Relaxed structures: I-42d CuGaSe2(110) on Pn-3m SiC2N4(110)

3 cells of CuGaSe2(110) on 2 of SiC2N4(110), with [1-11] along [001]; the film is strained by −1.8% and −3.1% in the plane and +1.9% along its normal. The learned potential PET-MAD placed the film on the substrate, for up to three pairs of terminations. DFT then relaxed up to 6 Å on each side of the interface, with the rest of the substrate held and the rest of the film rigid, and the same atoms of each slab alone.

The interface (32 C, 36 Cu, 36 Ga, 64 N, 72 Se and 16 Si atoms), relaxed in r2SCAN+rVV10:
256
Lattice="6.6394 0 0 0 18.7791 0 0 0 56" pbc="T T F"
N 1.834 4.974 6.646
N 1.834 14.364 6.646
C 1.459 5.056 7.763
C 1.459 14.445 7.763
N 1.134 5.14 8.988
N 1.134 14.53 8.988
N 4.663 1.501 9.869
N 4.663 10.89 9.869
C 5.068 2.673 9.985
N 5.458 6.465 10.008
C 5.068 12.062 9.985
N 5.458 15.854 10.008
N 5.552 3.739 10.056
Si 6.593 5.148 10.092
N 5.552 13.129 10.056
Si 6.593 14.538 10.092
C 4.733 7.362 10.222
C 4.733 16.752 10.222
N 3.877 8.237 10.467
N 3.877 17.627 10.467
Si 3.689 0.442 10.621
Si 3.689 9.832 10.621
N 2.428 1.003 11.522
N 2.428 10.392 11.522
N 0.524 5.235 11.682
N 0.524 14.624 11.682
C 1.696 0.453 12.345
C 1.696 9.843 12.345
C 1.457 4.982 12.408
C 1.457 14.372 12.408
N 0.966 0 13.153
N 2.354 4.695 13.153
N 0.966 9.389 13.153
N 2.354 14.084 13.153
Si 0 0 14.519
N 5.674 1.366 14.519
C 4.98 2.347 14.519
N 4.286 3.329 14.519
Si 3.32 4.695 14.519
N 4.286 6.061 14.519
C 4.98 7.042 14.519
N 5.674 8.024 14.519
Si 0 9.389 14.519
N 5.674 10.755 14.519
C 4.98 11.737 14.519
N 4.286 12.718 14.519
Si 3.32 14.084 14.519
N 4.286 15.45 14.519
C 4.98 16.432 14.519
N 5.674 17.413 14.519
N 0.966 0 15.886
N 2.354 4.695 15.886
N 0.966 9.389 15.886
N 2.354 14.084 15.886
C 1.66 0 16.867
C 1.66 4.695 16.867
C 1.66 9.389 16.867
C 1.66 14.084 16.867
N 2.354 0 17.848
N 0.966 4.695 17.848
N 2.354 9.389 17.848
N 0.966 14.084 17.848
Si 3.32 0 19.214
N 4.286 1.366 19.214
C 4.98 2.347 19.214
N 5.674 3.329 19.214
Si 0 4.695 19.214
N 5.674 6.061 19.214
C 4.98 7.042 19.214
N 4.286 8.024 19.214
Si 3.32 9.389 19.214
N 4.286 10.755 19.214
C 4.98 11.737 19.214
N 5.674 12.718 19.214
Si 0 14.084 19.214
N 5.674 15.45 19.214
C 4.98 16.432 19.214
N 4.286 17.413 19.214
N 2.284 9.316 20.537
N 2.333 0.06 20.571
N 0.934 4.7 20.633
N 0.969 14.109 20.595
C 1.097 9.427 20.734
N 6.543 9.512 20.942
C 1.238 18.504 20.959
C 1.862 4.986 21.323
N 0.14 18.191 21.359
C 1.304 14.256 21.746
N 2.785 5.321 22.05
Si 5.954 9.703 22.54
N 4.585 10.67 22.579
Si 4.102 4.683 22.81
N 4.235 3.081 22.865
N 1.648 14.439 22.892
N 5.168 0.868 22.984
C 4.743 1.965 22.95
N 5.429 8.107 22.979
Si 6.207 18.273 22.975
C 3.933 11.519 23.15
C 5.322 6.951 23.164
N 5.244 5.719 23.344
N 5.263 16.938 23.262
N 0.636 10.167 23.441
C 4.71 15.923 23.594
N 3.218 12.33 23.673
N 4.203 14.87 23.884
N 0.849 18.606 23.994
Si 2.804 13.932 24.056
C 0.601 10.578 24.613
C 1.671 17.908 24.596
N 2.496 17.274 25.198
N 0.602 10.984 25.735
Se 1.951 13.951 26.162
Se 4.126 1.299 26.327
Se 6.283 7.595 26.453
Se 4.018 10.624 26.735
Se 1.838 4.418 26.77
Ga 1.905 16.318 26.757
Se 6.201 16.873 26.755
Ga 6.305 9.88 27.025
Cu 3.752 12.891 27.229
Cu 5.973 0.38 27.349
Ga 3.853 3.305 27.393
Cu 1.513 6.688 27.422
Cu 3.315 0.724 28.513
Cu 5.526 6.929 28.583
Se 0.917 1.267 28.815
Ga 0.799 3.671 28.814
Se 3.16 7.512 28.848
Ga 3.078 9.912 28.794
Se 5.233 13.809 28.786
Ga 5.265 16.225 28.824
Se 3.009 17.067 28.769
Se 5.213 4.532 28.891
Se 0.811 10.638 28.985
Cu 0.698 12.915 29.235
Ga 6.429 0.545 30.831
Se 4.148 1.293 30.773
Se 1.931 4.395 30.841
Ga 2.01 6.795 30.834
Se 6.361 7.516 30.793
Se 4.148 10.652 30.85
Ga 4.215 13.027 30.846
Cu 2.009 16.306 30.79
Cu 4.187 3.667 30.867
Cu 6.373 9.863 30.936
Se 1.983 13.926 30.866
Se 6.364 16.928 30.853
Se 5.283 4.415 32.843
Se 0.856 10.674 32.843
Se 3.069 16.934 32.843
Ga 3.088 0.544 32.853
Se 0.829 1.32 32.862
Cu 0.897 3.689 32.857
Ga 5.301 6.803 32.853
Se 3.042 7.579 32.862
Cu 3.11 9.949 32.857
Ga 0.875 13.063 32.853
Se 5.255 13.839 32.862
Cu 5.323 16.208 32.857
Cu 6.429 0.562 34.869
Se 4.175 1.283 34.881
Ga 4.196 3.672 34.868
Se 1.937 4.451 34.86
Cu 2.003 6.822 34.869
Se 6.388 7.543 34.881
Ga 6.409 9.932 34.868
Se 4.15 10.711 34.86
Cu 4.216 13.081 34.869
Se 1.962 13.803 34.881
Ga 1.983 16.192 34.868
Se 6.363 16.971 34.86
Cu 3.11 0.559 36.889
Se 0.856 1.285 36.874
Ga 0.875 3.674 36.885
Se 5.255 4.449 36.894
Cu 5.323 6.819 36.889
Se 3.069 7.544 36.874
Ga 3.088 9.933 36.885
Se 0.829 10.709 36.894
Cu 0.897 13.078 36.889
Se 5.283 13.804 36.874
Ga 5.301 16.193 36.885
Se 3.042 16.969 36.894
Ga 6.409 0.543 38.9
Se 4.15 1.321 38.892
Cu 4.216 3.692 38.901
Se 1.962 4.413 38.913
Ga 1.983 6.802 38.9
Se 6.363 7.581 38.892
Cu 6.429 9.951 38.901
Se 4.175 10.673 38.913
Ga 4.196 13.062 38.9
Se 1.937 13.841 38.892
Cu 2.003 16.211 38.901
Se 6.388 16.933 38.913
Ga 3.088 0.544 40.917
Se 0.829 1.32 40.926
Cu 0.897 3.689 40.921
Se 5.283 4.415 40.906
Ga 5.301 6.803 40.917
Se 3.042 7.579 40.926
Cu 3.11 9.949 40.921
Se 0.856 10.674 40.906
Ga 0.875 13.063 40.917
Se 5.255 13.839 40.926
Cu 5.323 16.208 40.921
Se 3.069 16.934 40.906
Cu 6.429 0.562 42.933
Se 4.175 1.283 42.945
Ga 4.196 3.672 42.932
Se 1.937 4.451 42.924
Cu 2.003 6.822 42.933
Se 6.388 7.543 42.945
Ga 6.409 9.932 42.932
Se 4.15 10.711 42.924
Cu 4.216 13.081 42.933
Se 1.962 13.803 42.945
Ga 1.983 16.192 42.932
Se 6.363 16.971 42.924
Cu 3.096 0.556 44.942
Se 0.829 1.274 44.935
Ga 0.894 3.659 44.937
Cu 5.309 6.816 44.942
Se 3.043 7.534 44.935
Ga 3.108 9.919 44.937
Cu 0.883 13.076 44.942
Se 5.256 13.794 44.935
Ga 5.321 16.179 44.937
Se 5.268 4.437 44.986
Se 0.842 10.697 44.986
Se 3.055 16.957 44.986
Se 4.103 1.42 46.93
Se 2.032 4.41 46.919
Se 6.316 7.679 46.93
Se 4.245 10.67 46.919
Se 1.889 13.939 46.93
Se 6.458 16.93 46.919
Ga 6.321 0.547 46.958
Ga 1.895 6.806 46.958
Ga 4.108 13.066 46.958
Cu 4.423 3.874 47.208
Cu 6.636 10.134 47.208
Cu 2.209 16.393 47.208
Ga 2.75 0.136 48.413
Cu 0.479 3.474 48.365
Ga 4.963 6.395 48.413
Cu 2.692 9.733 48.365
Ga 0.537 12.655 48.413
Cu 4.905 15.993 48.365
Se 0.718 1.209 49.01
Se 2.931 7.469 49.01
Se 5.144 13.728 49.01
Se 5.25 4.349 49.395
Se 0.824 10.609 49.395
Se 3.037 16.869 49.395

The strained slab of I-42d CuGaSe2(110) alone (36 Cu, 36 Ga and 72 Se atoms), relaxed in r2SCAN+rVV10:
144
Lattice="6.6394 0 0 0 18.7791 0 0 0 38.4" pbc="T T F"
Se 4.188 1.241 7.683
Se 6.401 7.501 7.683
Se 1.975 13.761 7.683
Se 1.876 4.367 8.088
Se 4.089 10.627 8.088
Se 6.302 16.887 8.088
Cu 6.042 0.37 8.727
Ga 3.9 3.278 8.69
Cu 1.616 6.63 8.727
Ga 6.113 9.537 8.69
Cu 3.829 12.89 8.727
Ga 1.687 15.797 8.69
Cu 3.348 0.763 9.861
Cu 5.561 7.022 9.861
Cu 1.134 13.282 9.861
Ga 0.832 3.699 10.135
Ga 3.045 9.958 10.135
Ga 5.258 16.218 10.135
Se 0.962 1.298 10.175
Se 5.246 4.576 10.17
Se 3.175 7.557 10.175
Se 0.82 10.835 10.17
Se 5.388 13.817 10.175
Se 3.033 17.095 10.17
Se 4.194 1.321 12.097
Se 6.407 7.581 12.097
Se 1.981 13.841 12.097
Ga 6.463 0.54 12.156
Cu 4.237 3.7 12.152
Se 1.971 4.413 12.161
Ga 2.037 6.8 12.156
Cu 6.45 9.96 12.152
Se 4.184 10.672 12.161
Ga 4.25 13.059 12.156
Cu 2.024 16.22 12.152
Se 6.398 16.932 12.161
Se 5.318 4.431 14.149
Se 0.892 10.691 14.149
Se 3.105 16.951 14.149
Ga 3.124 0.56 14.159
Se 0.865 1.336 14.168
Cu 0.932 3.706 14.163
Ga 5.337 6.82 14.159
Se 3.078 7.596 14.168
Cu 3.146 9.965 14.163
Ga 0.911 13.08 14.159
Se 5.291 13.856 14.168
Cu 5.359 16.225 14.163
Cu 6.465 0.579 16.175
Se 4.211 1.3 16.187
Ga 4.231 3.689 16.174
Se 1.972 4.468 16.166
Cu 2.038 6.838 16.175
Se 6.424 7.56 16.187
Ga 6.445 9.949 16.174
Se 4.186 10.728 16.166
Cu 4.252 13.098 16.175
Se 1.998 13.819 16.187
Ga 2.018 16.209 16.174
Se 6.399 16.987 16.166
Cu 3.146 0.576 18.195
Se 0.892 1.302 18.18
Ga 0.911 3.69 18.191
Se 5.291 4.466 18.2
Cu 5.359 6.836 18.195
Se 3.105 7.561 18.18
Ga 3.124 9.95 18.191
Se 0.865 10.726 18.2
Cu 0.932 13.095 18.195
Se 5.318 13.821 18.18
Ga 5.337 16.21 18.191
Se 3.078 16.986 18.2
Ga 6.445 0.559 20.206
Se 4.186 1.338 20.198
Cu 4.252 3.708 20.207
Se 1.998 4.43 20.219
Ga 2.018 6.819 20.206
Se 6.399 7.598 20.198
Cu 6.465 9.968 20.207
Se 4.211 10.69 20.219
Ga 4.231 13.079 20.206
Se 1.972 13.857 20.198
Cu 2.038 16.228 20.207
Se 6.424 16.949 20.219
Ga 3.124 0.56 22.223
Se 0.865 1.336 22.232
Cu 0.932 3.706 22.227
Se 5.318 4.431 22.213
Ga 5.337 6.82 22.223
Se 3.078 7.596 22.232
Cu 3.146 9.965 22.227
Se 0.892 10.691 22.213
Ga 0.911 13.08 22.223
Se 5.291 13.856 22.232
Cu 5.359 16.225 22.227
Se 3.105 16.951 22.213
Cu 6.465 0.579 24.239
Ga 4.231 3.689 24.238
Se 1.972 4.468 24.23
Cu 2.038 6.838 24.239
Ga 6.445 9.949 24.238
Se 4.186 10.728 24.23
Cu 4.252 13.098 24.239
Ga 2.018 16.209 24.238
Se 6.399 16.987 24.23
Se 4.211 1.3 24.251
Se 6.424 7.56 24.251
Se 1.998 13.819 24.251
Cu 3.132 0.573 26.248
Se 0.865 1.291 26.242
Ga 0.93 3.676 26.243
Cu 5.345 6.833 26.248
Se 3.078 7.551 26.242
Ga 3.143 9.936 26.243
Cu 0.919 13.092 26.248
Se 5.291 13.811 26.242
Ga 5.356 16.195 26.243
Se 5.304 4.454 26.293
Se 0.878 10.714 26.293
Se 3.091 16.974 26.293
Se 4.138 1.437 28.236
Se 2.068 4.427 28.225
Se 6.352 7.696 28.236
Se 4.281 10.687 28.225
Se 1.925 13.956 28.236
Se 6.494 16.947 28.225
Ga 6.357 0.563 28.264
Ga 1.931 6.823 28.264
Ga 4.144 13.083 28.264
Cu 4.458 3.891 28.514
Cu 0.032 10.15 28.514
Cu 2.245 16.41 28.514
Ga 2.786 0.152 29.719
Cu 0.515 3.49 29.671
Ga 4.999 6.412 29.719
Cu 2.728 9.75 29.671
Ga 0.573 12.672 29.719
Cu 4.941 16.01 29.671
Se 0.753 1.226 30.316
Se 2.966 7.485 30.316
Se 5.18 13.745 30.316
Se 5.286 4.366 30.701
Se 0.86 10.626 30.701
Se 3.073 16.886 30.701
